Relaxed surfaces of VSBr (Pmmn)

Miller indices refer to the conventional cell with roughly a = 3.6 Å, b = 4.8 Å, c = 8.0 Å. A slab's termination, or an adsorbate's site, needn't be the most stable one. Unless it was free, the lattice is the bulk crystal's, which may come from another functional.

A (010) slab (6 Br, 6 S and 6 V atoms, net moment 12 μB), relaxed in r2SCAN+rVV10:
18
Lattice="3.4596 0 0 0 7.9352 0 0 0 26.7333" pbc="T T F"
Br 0.865 5.319 6.99
S 0.865 0.688 7.096
V 2.595 7.072 7.578
V 0.865 0.917 9.369
Br 2.595 2.745 9.598
S 2.595 7.219 9.797
S 0.865 0.724 12.033
Br 0.865 5.212 12.176
V 2.595 7.034 12.441
V 0.865 0.901 14.292
Br 2.595 2.724 14.558
S 2.595 7.211 14.701
S 0.865 0.716 16.936
Br 0.865 5.19 17.135
V 2.595 7.018 17.365
V 0.865 0.863 19.156
S 2.595 7.247 19.637
Br 2.595 2.616 19.744

A (011) slab (6 Br, 6 S and 6 V atoms, net moment 12 μB), relaxed in r2SCAN+rVV10 with the first 6 atoms held:
18
Lattice="3.4596 0 0 0 9.31 0 0 0 25.6385" pbc="T T F"
S 2.595 6.303 11.43
V 0.865 4.88 12.304
Br 0.865 0.116 12.37
Br 2.595 3.308 13.268
V 2.595 7.854 13.335
S 0.865 6.431 14.208
S 2.595 4.206 6.992
V 0.865 2.973 8.028
Br 2.595 1.134 8.185
Br 0.865 7.06 8.421
V 2.595 5.321 9.004
S 0.865 3.951 10.023
S 2.595 8.783 15.615
V 0.865 7.413 16.635
Br 2.595 5.674 17.217
Br 0.865 2.29 17.454
V 2.595 0.451 17.611
S 0.865 8.528 18.646
